Relaxed point defects in Ag2GaAlSe4 (I-4)

Each is one defect in a periodic cell, named by the atoms that it adds and removes. Nearby atoms may have rearranged, and its site needn't be the most stable one. Unless it was free, the lattice is the bulk crystal's, which may come from another functional.

One Se vacancy (Ag12Al6Ga6Se23, charge +2), relaxed in r2SCAN+rVV10:
47
Lattice="-8.9768 2.9923 -5.4428 -2.9923 8.9768 5.4428 2.9923 8.9768 -5.4428" pbc="T T T"
Al -3.057 11.977 -8.212
Ag -5.853 8.914 -8.098
Se -7.482 13.199 -6.895
Se -7.484 7.327 -6.766
Se -4.329 10.575 -6.707
Ga -6.333 11.417 -5.877
Ag -2.918 8.516 -5.609
Ga -6.099 5.938 -5.37
Ga -0.002 11.886 -5.439
Ag -8.97 20.791 -5.432
Se -1.346 10.266 -4.241
Se -7.306 16.374 -4.209
Se -4.727 7.459 -4.064
Se -7.417 4.461 -4.027
Se 1.335 7.39 -4.012
Se -7.353 10.515 -3.982
Al -0.043 8.903 -2.785
Ag -9.018 6.081 -2.701
Al -5.974 8.991 -2.723
Ag -9.033 12.158 -2.691
Ag -3.106 6.019 -2.543
Ag -2.485 11.657 -2.43
Al -6.401 15.606 -2.195
Se -4.225 16.204 -1.628
Se -4.533 4.164 -1.354
Se -7.453 7.684 -1.358
Se -10.413 10.291 -1.444
Se -4.486 10.343 -1.419
Se -1.496 13.745 -1.401
Se -1.377 1.71 -1.289
Se -1.501 7.694 -1.324
Se -7.461 13.731 -1.279
Ag -5.474 6.317 -0.424
Ag -0.086 11.909 -0.169
Ga -8.972 9.001 -0.02
Ga -2.99 9.055 0.002
Ag -5.917 11.967 0.044
Ag -0.051 5.968 0.074
Ga -3.004 14.913 0.071
Se -7.728 10.539 1.317
Se -1.781 4.463 1.383
Se -4.276 7.609 1.431
Se -1.715 10.583 1.36
Se -4.371 13.527 1.451
Al -2.987 6.042 2.689
Ag -5.92 9.288 2.653
Al -3.005 12.044 2.744

One Se vacancy (Ag12Al6Ga6Se23, charge -2), relaxed in r2SCAN+rVV10:
47
Lattice="-8.9768 2.9923 -5.4428 -2.9923 8.9768 5.4428 2.9923 8.9768 -5.4428" pbc="T T T"
Ag -5.99 8.764 -8.319
Ag -6 14.825 -8.032
Se -4.429 10.491 -7.063
Se -7.499 7.221 -6.815
Se -7.394 13.115 -6.624
Ga -5.879 5.933 -5.521
Ag -8.954 3.061 -5.437
Ga -0.073 11.952 -5.356
Ag -3.026 9.238 -5.245
Ga -5.491 11.878 -5.184
Ag -3.651 14.793 -4.711
Se -7.176 4.47 -4.078
Se -4.639 7.431 -4.08
Se -7.272 10.278 -4.118
Se -7.122 16.372 -4.132
Se 1.359 7.511 -4.03
Se -1.311 10.596 -3.815
Ag -4.231 12.728 -3.072
Ag -8.841 11.942 -2.814
Al -5.503 15.028 -2.816
Ag -2.995 17.853 -2.798
Al -5.893 2.9 -2.746
Al -6.011 8.871 -2.723
Al -0.013 14.965 -2.724
Ag -3.09 5.842 -2.595
Al 0.078 9.032 -2.65
Se -4.39 10.282 -1.595
Se -7.347 13.779 -1.59
Se -1.617 13.661 -1.492
Se -1.562 1.71 -1.384
Se -1.484 7.654 -1.422
Se -10.454 10.29 -1.4
Se -7.38 7.549 -1.254
Se -4.676 4.292 -1.167
Se -4.513 16.479 -1.141
Ag -5.825 12.07 -0.31
Ag 0.03 12.048 -0.185
Ga -2.966 8.999 -0.062
Ag -0.08 5.921 0.007
Ga -8.925 8.977 -0.031
Ga -2.951 15.052 -0.012
Se -4.278 7.412 1.244
Se -7.522 10.546 1.217
Se -1.682 10.498 1.34
Se -1.676 4.436 1.449
Se -4.278 13.494 1.36
Al -3.022 11.949 2.7

One Se vacancy (Ag12Al6Ga6Se23, charge +1, atomic moments summing to 0.7 μB), loosely relaxed in r2SCAN+rVV10:
47
Lattice="-8.9768 2.9923 -5.4428 -2.9923 8.9768 5.4428 2.9923 8.9768 -5.4428" pbc="T T T"
Al -3.051 11.906 -8.19
Ag -5.808 8.871 -8.079
Ag -6.136 15.058 -8.102
Se -7.477 13.156 -6.859
Se -7.505 7.3 -6.727
Se -4.309 10.609 -6.663
Ga -6.727 10.896 -6.172
Ag -2.898 8.59 -5.713
Ag -8.941 20.828 -5.377
Ga -6.105 5.932 -5.31
Ag -8.837 9.174 -5.334
Se -1.328 10.297 -4.281
Se -7.322 16.346 -4.252
Se -4.73 7.514 -4.077
Se 1.331 7.397 -4.018
Se -7.404 4.473 -3.943
Se -7.235 10.666 -3.787
Al -0.023 8.975 -2.788
Al -6.014 8.982 -2.68
Ag -3.101 6.077 -2.587
Ag -9.088 12.165 -2.631
Ag -2.486 11.609 -2.417
Al -6.519 15.732 -2.141
Se -4.251 16.121 -1.669
Se -4.475 4.165 -1.416
Se -10.433 10.275 -1.4
Se -4.47 10.298 -1.377
Se -1.505 13.741 -1.443
Se -1.384 1.681 -1.304
Se -7.438 7.604 -1.32
Se -1.489 7.713 -1.342
Se -7.489 13.778 -1.268
Ag -5.414 6.274 -0.383
Ag -0.102 11.872 -0.29
Ga -2.953 2.951 -0.01
Ga -8.95 8.973 -0.022
Ga -2.958 9.05 0.031
Ag -5.893 12.025 -0.03
Ga -2.988 14.924 0.058
Se -1.708 4.554 1.299
Se -7.697 10.56 1.253
Se -1.693 10.607 1.365
Se -4.35 13.532 1.447
Se -4.261 7.627 1.465
Al -2.962 6.036 2.68
Ag -6.016 9.256 2.707
Al -3.008 12.033 2.755

One Se vacancy (Ag12Al6Ga6Se23, charge -1, atomic moments summing to 0.6 μB), relaxed in r2SCAN+rVV10:
47
Lattice="-8.9768 2.9923 -5.4428 -2.9923 8.9768 5.4428 2.9923 8.9768 -5.4428" pbc="T T T"
Ag -5.916 8.844 -8.233
Ag -5.938 14.879 -8.079
Se -4.427 10.581 -6.908
Se -7.462 7.232 -6.823
Se -7.38 13.187 -6.654
Ga -5.861 5.941 -5.526
Ag -8.966 3.063 -5.444
Ga -0.051 11.957 -5.354
Ag -2.938 9.166 -5.262
Ga -5.657 11.956 -5.222
Ag -3.68 14.679 -4.834
Se -7.176 4.475 -4.097
Se -4.612 7.427 -4.082
Se -7.236 10.329 -4.112
Se -7.143 16.382 -4.132
Se 1.368 7.479 -4.046
Se -1.282 10.58 -3.821
Ag -4.197 12.673 -3.104
Al -5.599 14.968 -2.855
Ag -8.897 11.919 -2.805
Al -5.907 2.957 -2.708
Al -5.964 8.884 -2.724
Al 0.099 9.001 -2.66
Al -0.044 14.954 -2.749
Ag -3.07 5.849 -2.576
Se -4.377 10.299 -1.587
Se -7.343 13.716 -1.58
Se -1.663 13.628 -1.534
Se -1.555 1.719 -1.383
Se -1.461 7.659 -1.403
Se -10.494 10.273 -1.399
Se -7.377 7.595 -1.254
Se -4.506 16.396 -1.241
Se -4.669 4.322 -1.139
Ag -5.842 12.023 -0.243
Ga -2.961 8.994 -0.054
Ag -0.025 12.061 -0.136
Ag -0.041 5.924 -0.01
Ga -8.938 9.004 -0.03
Ga -2.967 15.008 -0.011
Se -4.31 7.405 1.22
Se -7.571 10.542 1.282
Se -1.663 4.454 1.439
Se -1.682 10.49 1.352
Se -4.289 13.482 1.378
Ag -5.96 8.898 2.649
Al -3.009 11.956 2.712

One Ga vacancy (Ag12Al6Ga5Se24, charge -3), relaxed in r2SCAN+rVV10:
47
Lattice="-8.9768 2.9923 -5.4428 -2.9923 8.9768 5.4428 2.9923 8.9768 -5.4428" pbc="T T T"
Ag -5.988 11.964 -10.787
Al -3.002 11.867 -8.173
Ag -5.81 9.093 -8.018
Ag -6.145 14.833 -8.034
Se -7.497 7.32 -6.82
Se -4.55 10.941 -6.763
Se -7.459 13.071 -6.703
Ag -3.191 9.087 -5.652
Ag -8.878 14.89 -5.595
Ga -5.977 5.987 -5.468
Ga -5.969 17.895 -5.462
Ga -0.054 11.978 -5.447
Ag -8.906 9.081 -5.223
Ag -3.041 14.809 -5.207
Se -7.054 10.501 -4.18
Se -4.905 13.394 -4.17
Se -7.244 4.507 -4.057
Se -4.688 7.48 -4.081
Se -1.379 10.467 -4.124
Se -7.292 16.462 -4.055
Se 1.264 7.493 -3.991
Ag -8.841 11.783 -2.855
Al -6.105 8.956 -2.771
Ag -3.102 12.126 -2.844
Al -5.889 14.936 -2.784
Ag -2.985 6.011 -2.714
Al -0.01 9.118 -2.679
Al 0.004 14.949 -2.706
Ag -3.024 17.944 -2.713
Se -7.503 13.696 -1.451
Se -1.485 1.704 -1.36
Se -4.492 4.297 -1.414
Se -1.476 7.68 -1.366
Se -4.477 10.213 -1.434
Se -10.48 10.273 -1.357
Se -7.463 7.577 -1.346
Se -1.495 13.669 -1.349
Se -4.532 16.289 -1.306
Ag -5.936 12.009 -0.151
Ga -2.987 8.981 -0.016
Ga -2.976 15.012 0.022
Se -7.626 10.487 1.272
Se -1.702 4.49 1.368
Se -4.282 7.458 1.378
Se -1.674 10.46 1.395
Se -4.276 13.443 1.356
Al -2.964 11.966 2.723

One Ga vacancy (Ag12Al6Ga5Se24, charge -2, atomic moments summing to 0.7 μB), relaxed in r2SCAN+rVV10:
47
Lattice="-8.9768 2.9923 -5.4428 -2.9923 8.9768 5.4428 2.9923 8.9768 -5.4428" pbc="T T T"
Ag -5.979 11.976 -10.796
Al -2.99 11.879 -8.18
Ag -6.104 14.896 -8.071
Ag -5.829 9.029 -8.022
Se -7.509 7.307 -6.803
Se -4.567 10.902 -6.798
Se -7.466 13.155 -6.741
Ag -3.167 9.119 -5.614
Ga -5.973 5.98 -5.465
Ga -0.037 11.97 -5.451
Ag -8.908 14.919 -5.517
Ag -8.941 9.068 -5.235
Ag -3.084 14.795 -5.199
Se -7.08 10.504 -4.211
Se -4.95 13.372 -4.17
Se -4.68 7.493 -4.096
Se -1.36 10.475 -4.095
Se -7.263 16.454 -4.058
Se -7.242 4.506 -4.047
Se 1.297 7.474 -3.998
Ag -8.845 11.775 -2.853
Ag -3.107 12.14 -2.867
Al -6.075 8.979 -2.784
Al -5.891 14.931 -2.751
Ag -3.006 6.004 -2.721
Al 0.007 9.059 -2.69
Al 0 14.959 -2.702
Ag -3.009 17.935 -2.722
Se -1.485 1.693 -1.361
Se -4.501 4.296 -1.388
Se -1.478 7.672 -1.368
Se -4.463 10.241 -1.448
Se -10.479 10.275 -1.354
Se -7.51 13.682 -1.447
Se -1.502 13.661 -1.359
Se -7.433 7.599 -1.342
Se -4.525 16.298 -1.3
Ag -5.939 12.007 -0.139
Ga -8.949 8.934 -0.022
Ga -2.992 8.984 -0.02
Ga -2.981 15.001 0.025
Se -7.618 10.486 1.285
Se -1.704 4.486 1.381
Se -4.288 7.446 1.356
Se -1.677 10.448 1.401
Se -4.281 13.445 1.362
Al -2.97 11.963 2.723

One Al vacancy (Ag12Al5Ga6Se24, charge -3), relaxed in r2SCAN+rVV10:
47
Lattice="-8.9768 2.9923 -5.4428 -2.9923 8.9768 5.4428 2.9923 8.9768 -5.4428" pbc="T T T"
Ag -5.979 11.941 -10.852
Ag -5.926 8.747 -8.374
Al -3.001 11.904 -8.161
Ag -6.031 14.981 -8.021
Se -4.479 10.561 -6.86
Se -7.527 7.264 -6.781
Se -7.503 13.223 -6.71
Ag -2.831 8.837 -5.566
Ga -5.968 5.863 -5.479
Ga -5.817 11.955 -5.39
Ga -6.093 17.935 -5.398
Ag -3.114 14.793 -5.303
Ag -8.873 15.161 -5.284
Se -4.725 7.502 -4.106
Se -1.274 10.442 -4.072
Se -7.273 10.463 -4.074
Se -7.32 4.479 -3.985
Se 1.323 7.458 -3.997
Se -7.024 16.371 -3.971
Se -4.873 13.5 -3.943
Ag -3.028 12.062 -2.904
Ag -3.002 5.971 -2.816
Al -5.993 8.971 -2.721
Al 0.041 8.986 -2.685
Al -0.04 14.982 -2.733
Ag -8.827 12.077 -2.558
Ag -3.137 17.91 -2.546
Se -7.42 13.918 -1.492
Se -4.548 16.05 -1.504
Se -1.484 1.688 -1.392
Se -4.503 4.281 -1.378
Se -1.527 7.695 -1.395
Se -10.472 10.312 -1.448
Se -4.506 10.317 -1.382
Se -1.471 13.662 -1.367
Se -7.449 7.714 -1.325
Ag -6.149 12.13 -0.142
Ga -3.019 15.077 -0.072
Ga -2.99 2.985 -0.012
Ag -0.003 6.018 0.003
Ga -3.032 9.009 0
Se -7.659 10.509 1.325
Se -4.257 13.443 1.312
Se -1.705 4.498 1.378
Se -4.341 7.482 1.353
Se -1.673 10.477 1.366
Al -2.984 11.984 2.691

One Al vacancy (Ag12Al5Ga6Se24, charge -2, atomic moments summing to 0.7 μB), relaxed in r2SCAN+rVV10:
47
Lattice="-8.9768 2.9923 -5.4428 -2.9923 8.9768 5.4428 2.9923 8.9768 -5.4428" pbc="T T T"
Ag -5.974 11.952 -10.852
Ag -5.897 8.784 -8.309
Al -3.003 11.915 -8.163
Ag -6.027 14.984 -8.04
Se -7.503 7.261 -6.795
Se -4.48 10.589 -6.83
Se -7.518 13.252 -6.72
Ag -2.835 8.844 -5.578
Ga -5.959 5.864 -5.47
Ag -8.966 9.006 -5.455
Ga -5.881 11.978 -5.39
Ga -6.046 17.908 -5.416
Ag -3.083 14.806 -5.318
Ag -8.952 15.141 -5.315
Se -4.712 7.506 -4.116
Se -1.278 10.441 -4.081
Se -7.289 10.476 -4.061
Se -7.317 4.483 -3.987
Se 1.335 7.456 -3.995
Se -7.078 16.332 -4.018
Se -4.842 13.52 -3.95
Ag -3.004 5.957 -2.826
Ag -3.006 12.056 -2.849
Al -5.981 8.978 -2.736
Al 0.035 8.981 -2.69
Ag -8.865 12.075 -2.53
Ag -3.132 17.913 -2.53
Se -7.421 13.906 -1.494
Se -4.546 16.048 -1.505
Se -1.478 1.69 -1.387
Se -4.501 4.284 -1.377
Se -1.524 7.682 -1.407
Se -10.471 10.289 -1.414
Se -4.502 10.33 -1.389
Se -1.491 13.685 -1.376
Se -7.424 7.694 -1.336
Ag -6.168 12.102 -0.15
Ga -2.985 2.987 -0.012
Ga -3.015 8.999 -0.012
Ga -3.04 15.081 -0.037
Se -7.668 10.485 1.341
Se -4.268 13.423 1.301
Se -1.695 4.502 1.37
Se -4.336 7.502 1.362
Se -1.668 10.463 1.374
Al -3.016 6.011 2.698
Al -2.985 11.982 2.695

One interstitial Se atom (Ag12Al6Ga6Se25, charge -2), loosely relaxed in r2SCAN+rVV10:
49
Lattice="-8.9768 2.9923 -5.4428 -2.9923 8.9768 5.4428 2.9923 8.9768 -5.4428" pbc="T T T"
Al -2.815 11.724 -8.144
Ag -6.354 9.802 -7.83
Se -7.466 13.378 -6.857
Se -4.308 10.616 -6.624
Ag -8.521 9.175 -5.92
Se -8.17 6.656 -5.773
Ag -2.654 8.826 -5.473
Ga -5.921 12.073 -5.515
Ga -5.972 5.879 -5.375
Ga 0.02 11.957 -5.412
Ag -8.869 15.027 -5.319
Se 1.14 7.887 -4.298
Se -4.64 7.504 -4.193
Se -7.233 10.588 -4.122
Se -4.657 13.573 -4.148
Se -1.418 10.617 -3.991
Se -7.067 16.608 -4.047
Se -7.083 4.234 -3.93
Ag -9.087 5.973 -3.1
Al -5.972 8.965 -2.87
Ag -9.155 11.937 -2.843
Ag -3.083 6.025 -2.693
Al -0.081 9.119 -2.717
Ag -3.219 12.035 -2.655
Al -5.913 15.046 -2.734
Al -0.141 14.957 -2.738
Ag -3.277 17.841 -2.535
Se -7.503 7.629 -1.641
Se -7.611 13.739 -1.582
Se -1.642 1.628 -1.461
Se -4.485 4.207 -1.378
Se -1.49 7.696 -1.398
Se -10.511 10.212 -1.4
Se -4.553 10.177 -1.399
Se -1.502 13.568 -1.417
Se -4.364 15.934 -1.216
Ag -6.063 12.087 -0.264
Ag -5.97 6.04 -0.183
Ga -8.85 8.94 -0.129
Ag -11.828 12.142 -0.127
Ga -3.069 8.883 0.047
Ga -2.676 14.621 0.471
Se -1.828 4.722 1.22
Se -7.498 10.42 1.22
Se -1.854 10.46 1.311
Se -4.465 7.485 1.41
Se -4.536 13.362 1.407
Se -1.203 13.573 2.143
Al -2.995 12.099 2.827

One interstitial Se atom (Ag12Al6Ga6Se25, charge -1, atomic moments summing to 0.7 μB), relaxed in r2SCAN+rVV10:
49
Lattice="-8.9768 2.9923 -5.4428 -2.9923 8.9768 5.4428 2.9923 8.9768 -5.4428" pbc="T T T"
Al -2.876 11.796 -8.155
Ag -6.258 9.716 -7.893
Se -7.461 13.43 -6.849
Se -4.329 10.666 -6.623
Se -8.108 6.815 -5.93
Ag -8.549 9.323 -5.929
Ag -2.661 8.869 -5.49
Ga -5.935 12.113 -5.487
Ga -5.951 5.92 -5.414
Ag -8.86 15.009 -5.228
Se -4.645 7.537 -4.217
Se 1.143 7.835 -4.205
Se -7.223 10.606 -4.099
Se -4.627 13.566 -4.115
Se -7.137 4.285 -4.024
Se -1.414 10.633 -4.005
Se -7.04 16.604 -4.009
Se -10.127 16.452 -3.333
Ag -9.015 5.978 -3.186
Al -5.972 8.97 -2.853
Ag -9.144 11.891 -2.793
Ag -3.117 6.016 -2.743
Al -0.093 9.16 -2.694
Al -0.115 14.918 -2.72
Al -5.891 15.018 -2.707
Ag -3.198 12.02 -2.617
Ag -3.3 17.85 -2.549
Se -7.499 7.621 -1.627
Se -7.609 13.73 -1.586
Se -1.633 1.601 -1.443
Se -4.501 4.237 -1.39
Se -1.538 7.71 -1.448
Se -10.513 10.179 -1.378
Se -4.565 10.182 -1.373
Se -1.485 13.542 -1.359
Se -4.359 15.949 -1.188
Ag -5.972 6.055 -0.154
Ag -6.09 12.079 -0.238
Ga -8.84 8.934 -0.12
Ag -11.88 12.056 -0.129
Ga -2.985 2.988 0.003
Ga -3.095 8.851 0.036
Ga -2.737 14.643 0.45
Se -1.796 4.677 1.225
Se -7.547 10.451 1.249
Se -1.832 10.387 1.312
Se -4.447 7.46 1.446
Se -4.528 13.341 1.419
Al -3.024 11.992 2.766

One interstitial Ga atom (Ag12Al6Ga7Se24, charge +3), relaxed in r2SCAN+rVV10:
49
Lattice="-8.9768 2.9923 -5.4428 -2.9923 8.9768 5.4428 2.9923 8.9768 -5.4428" pbc="T T T"
Ag -6.014 9.013 -8.281
Al -3.212 11.97 -8.203
Ag -6.042 14.951 -8.183
Se -7.392 7.329 -6.798
Se -4.552 10.631 -6.827
Se -7.515 13.292 -6.824
Ga -5.905 5.988 -5.473
Ga -6.025 11.977 -5.483
Ag -8.882 8.972 -5.413
Ag -3.064 8.997 -5.423
Ag -8.959 14.969 -5.387
Ag -3.03 15.094 -5.305
Ag -8.894 20.737 -5.269
Ga -0.034 11.952 -5.18
Se -7.337 4.535 -4.154
Se 1.197 7.487 -4.076
Se -7.251 10.483 -4.065
Se -4.651 13.452 -4.149
Se -7.254 16.486 -4.091
Se -4.647 7.449 -4.047
Se -1.394 10.435 -4.012
Ga -3 2.967 -2.932
Al -5.948 8.988 -2.768
Al -5.955 14.935 -2.815
Ag -3.034 17.868 -2.762
Ag -2.951 6.079 -2.653
Al -0.046 8.989 -2.671
Ag -8.917 11.978 -2.714
Ag -3.056 12.006 -2.673
Al -0.02 14.964 -2.701
Se -7.424 7.618 -1.472
Se -1.522 1.756 -1.379
Se -4.489 4.196 -1.413
Se -10.44 10.28 -1.419
Se -4.491 10.257 -1.355
Se -1.495 13.646 -1.36
Se -7.419 13.663 -1.408
Se -4.589 16.295 -1.392
Se -1.448 7.668 -1.287
Ga -9.011 8.812 -0.203
Ga -2.976 15.078 -0.178
Ag -5.951 11.986 -0.06
Ga -2.969 8.992 0
Se -1.681 4.556 1.367
Se -4.261 7.495 1.38
Se -1.646 10.45 1.385
Se -7.762 10.51 1.364
Se -4.218 13.454 1.444
Al -2.794 11.973 2.75

One interstitial Ga atom (Ag12Al6Ga7Se24, charge +2, atomic moments summing to 0.7 μB), loosely relaxed in r2SCAN+rVV10:
49
Lattice="-8.9768 2.9923 -5.4428 -2.9923 8.9768 5.4428 2.9923 8.9768 -5.4428" pbc="T T T"
Ag -5.984 9.122 -8.251
Se -7.352 13.192 -6.924
Se -7.511 7.315 -6.796
Se -4.418 10.6 -6.826
Ga -5.914 11.893 -5.478
Ga -5.997 5.963 -5.432
Ga -0.08 11.961 -5.443
Ag -3.006 14.913 -5.446
Ag -2.972 8.952 -5.333
Ag -8.521 14.128 -4.876
Se -7.327 4.486 -4.086
Se -4.714 7.474 -4.081
Se 1.221 7.536 -4.141
Se -7.284 10.456 -4.116
Se -4.695 13.447 -4.072
Se -7.255 16.427 -4.15
Se -1.333 10.487 -4.015
Al -6.011 2.991 -2.769
Ag -8.976 6.077 -2.781
Al -6.014 8.962 -2.752
Ag -8.977 11.995 -2.844
Ag -3.046 6.007 -2.69
Al -0.042 8.987 -2.7
Ag -3.023 11.974 -2.681
Al -5.998 14.914 -2.718
Se -4.576 16.361 -1.471
Se -4.532 4.274 -1.4
Se -7.467 7.661 -1.381
Se -1.496 7.667 -1.356
Se -10.493 10.323 -1.441
Se -4.549 10.276 -1.396
Se -7.514 13.648 -1.398
Se -1.549 13.723 -1.355
Se -1.542 1.693 -1.337
Ga -3.095 8.913 -0.088
Ga -8.96 9.036 -0.138
Ga -3.153 15.089 -0.086
Ag -5.993 11.986 -0.003
Ag -0.047 5.978 0.064
Ga -0.991 13.241 1.105
Se -7.723 10.487 1.311
Se -4.34 13.523 1.347
Se -1.758 4.485 1.356
Se -4.353 7.468 1.36
Se -1.887 10.457 1.416
Ag -5.993 9.063 2.649
Al -2.995 6.02 2.675
Al -3.129 12.038 2.796
Ag -2.985 8.968 5.43

One interstitial Al atom (Ag12Al7Ga6Se24, charge +3), relaxed in r2SCAN+rVV10:
49
Lattice="-8.9768 2.9923 -5.4428 -2.9923 8.9768 5.4428 2.9923 8.9768 -5.4428" pbc="T T T"
Ag -6.009 9.011 -8.278
Al -3.193 11.964 -8.212
Ag -6.046 14.953 -8.201
Se -7.386 7.298 -6.819
Se -4.516 10.61 -6.833
Se -7.487 13.264 -6.836
Ga -5.907 5.956 -5.485
Ga -5.996 11.954 -5.488
Ag -8.855 8.924 -5.406
Ag -3.007 8.982 -5.428
Ag -8.909 14.94 -5.395
Ag -2.997 15.082 -5.315
Ga -0.025 11.927 -5.193
Ag -8.828 20.627 -5.228
Se -7.343 4.517 -4.155
Se -4.637 13.446 -4.16
Se -4.647 7.446 -4.09
Se 1.188 7.472 -4.067
Se -7.244 10.473 -4.075
Se -7.24 16.486 -4.088
Se -1.396 10.441 -3.99
Al -2.989 2.924 -2.947
Al -5.946 8.966 -2.79
Ag -8.94 11.979 -2.767
Al -5.954 14.915 -2.827
Ag -3.077 17.908 -2.781
Al -0.049 8.977 -2.663
Al -0.026 14.939 -2.685
Ag -2.987 6.119 -2.635
Ag -3.078 12.014 -2.647
Se -7.401 7.585 -1.483
Se -1.533 1.732 -1.394
Se -4.45 4.165 -1.447
Se -4.474 10.205 -1.372
Se -10.406 10.251 -1.441
Se -7.427 13.641 -1.436
Se -4.576 16.268 -1.41
Se -1.43 7.641 -1.266
Se -1.49 13.623 -1.327
Ga -8.991 8.774 -0.22
Ga -2.975 15.068 -0.169
Ag -5.858 12.023 -0.142
Ga -2.972 8.948 0.014
Se -7.715 10.568 1.314
Se -1.694 4.545 1.359
Se -4.272 7.488 1.423
Se -1.657 10.455 1.352
Se -4.266 13.429 1.484
Al -2.807 11.948 2.746

Se in place of one Ag atom (Ag11Al6Ga6Se25, charge +1), loosely relaxed in r2SCAN+rVV10:
48
Lattice="-8.9768 2.9923 -5.4428 -2.9923 8.9768 5.4428 2.9923 8.9768 -5.4428" pbc="T T T"
Se -6.497 14.406 -8.495
Ag -6.013 8.866 -8.188
Se -4.513 10.657 -6.899
Se -7.512 7.284 -6.741
Se -7.66 13.206 -6.739
Ag -3.009 9.003 -5.497
Ga -0.026 11.892 -5.46
Ga -5.929 6.047 -5.42
Ga -5.843 11.982 -5.424
Ag -8.966 8.967 -5.31
Ag -9.025 15.109 -5.302
Se -7.158 4.368 -4.126
Se 1.304 7.46 -4.053
Se -1.338 10.448 -4.058
Se -7.211 10.533 -4.098
Se -4.627 13.571 -4.134
Se -7.199 16.497 -4.092
Se -4.638 7.529 -4.046
Al -0.099 8.873 -2.776
Ag -3.012 12.035 -2.763
Al -5.89 2.935 -2.687
Ag -3.049 5.96 -2.674
Al -5.925 9.045 -2.699
Ag -8.926 11.967 -2.717
Al -5.969 14.98 -2.725
Al -0.018 15.032 -2.603
Se -7.52 7.751 -1.562
Se -1.48 1.687 -1.386
Se -4.426 10.326 -1.361
Se -7.461 13.696 -1.374
Se -1.52 13.684 -1.36
Se -4.483 16.268 -1.365
Se -4.523 4.285 -1.288
Se -1.488 7.62 -1.308
Se -10.442 10.315 -1.343
Ag -6.039 6.181 -0.139
Ga -8.873 8.999 -0.05
Ga -2.965 9.003 0.013
Ag -5.938 12.019 -0.013
Ga -3.025 14.963 0.028
Ag -0.037 17.933 -0.006
Se -4.245 7.437 1.338
Se -1.756 4.466 1.444
Se -7.584 10.476 1.362
Se -1.664 10.486 1.404
Se -4.292 13.476 1.424
Ag -5.934 8.927 2.701
Al -2.979 11.978 2.736

Se in place of one Ga atom (Ag12Al6Ga5Se25, charge +1), relaxed in r2SCAN+rVV10:
48
Lattice="-8.9768 2.9923 -5.4428 -2.9923 8.9768 5.4428 2.9923 8.9768 -5.4428" pbc="T T T"
Ag -6.005 8.878 -8.235
Se -4.406 10.519 -6.945
Se -7.589 13.396 -6.882
Se -7.495 7.272 -6.801
Se -6.006 11.956 -5.468
Ga -5.986 5.978 -5.443
Ag -2.945 8.949 -5.441
Ag 2.981 8.991 -5.426
Se -7.272 4.466 -4.073
Se -4.67 7.479 -4.086
Se 1.302 7.49 -4.059
Se -1.312 10.48 -4.085
Se -7.253 16.423 -4.111
Se -7.383 10.381 -3.971
Se -4.591 13.547 -3.995
Al -5.94 2.98 -2.772
Ag -8.975 5.995 -2.779
Al -0.045 8.961 -2.761
Ag -3.009 5.98 -2.69
Al -5.942 8.928 -2.693
Ag -9.028 11.996 -2.669
Ag -2.953 11.958 -2.685
Al -5.997 14.994 -2.681
Se -1.492 1.7 -1.366
Se -4.522 4.281 -1.362
Se -7.498 7.673 -1.398
Se -1.49 7.686 -1.367
Se -10.501 10.276 -1.351
Se -4.498 10.283 -1.37
Se -7.47 13.663 -1.371
Se -1.509 13.692 -1.373
Se -4.459 16.263 -1.383
Ga -2.998 2.995 -0.019
Ag -5.968 6.039 -0.017
Ag -0.036 5.955 -0.007
Ga -8.973 8.987 -0.017
Ga -2.992 8.988 -0.007
Ag -5.969 11.986 0.014
Ag -0.08 12.018 0.042
Ga -3.002 14.961 0.026
Se -7.647 10.457 1.347
Se -1.72 4.492 1.376
Se -4.278 7.485 1.365
Se -1.712 10.481 1.385
Se -4.299 13.47 1.392
Al -2.999 5.995 2.721
Ag -5.956 8.987 2.72
Al -3.007 11.973 2.727

Se in place of one Al atom (Ag12Al5Ga6Se25, charge +1), relaxed in r2SCAN+rVV10:
48
Lattice="-8.9768 2.9923 -5.4428 -2.9923 8.9768 5.4428 2.9923 8.9768 -5.4428" pbc="T T T"
Ag -6.019 8.996 -8.122
Ag -6.019 14.968 -8.136
Se -7.483 7.268 -6.806
Se -4.449 10.641 -6.818
Se -7.489 13.26 -6.792
Ga -6.007 11.9 -5.489
Ag -8.976 3.023 -5.432
Ga -6.026 5.977 -5.401
Ag -8.968 8.976 -5.425
Ag -3.007 8.977 -5.381
Se -4.569 13.369 -4.171
Se -7.409 16.559 -4.198
Se -4.695 7.465 -4.061
Se 1.322 7.509 -4.062
Se -1.268 10.446 -4.085
Se -7.288 10.467 -4.054
Se -7.311 4.481 -4.029
Ag -9.028 11.981 -2.753
Se -6 14.936 -2.761
Al -5.987 2.99 -2.727
Ag -2.996 5.994 -2.697
Al -5.987 8.966 -2.73
Al 0.005 8.969 -2.707
Ag -2.948 11.9 -2.71
Se -1.478 1.707 -1.381
Se -4.485 4.273 -1.385
Se -7.479 7.678 -1.38
Se -1.478 7.67 -1.37
Se -10.518 10.304 -1.398
Se -4.494 10.258 -1.38
Se -1.521 13.685 -1.416
Se -4.413 16.373 -1.291
Se -7.541 13.508 -1.237
Ga -8.971 9.03 -0.082
Ag -0.061 11.985 -0.053
Ga -2.982 2.991 -0.01
Ag -5.948 5.987 -0.042
Ga -2.982 8.968 -0.02
Ga -2.949 14.96 0.034
Ag -5.925 11.9 0.086
Se -4.288 7.474 1.344
Se -1.708 10.495 1.345
Se -1.696 4.49 1.367
Se -7.701 10.462 1.375
Se -4.282 13.483 1.381
Al -2.999 5.986 2.687
Ag -5.938 9.007 2.69
Al -2.99 11.976 2.711
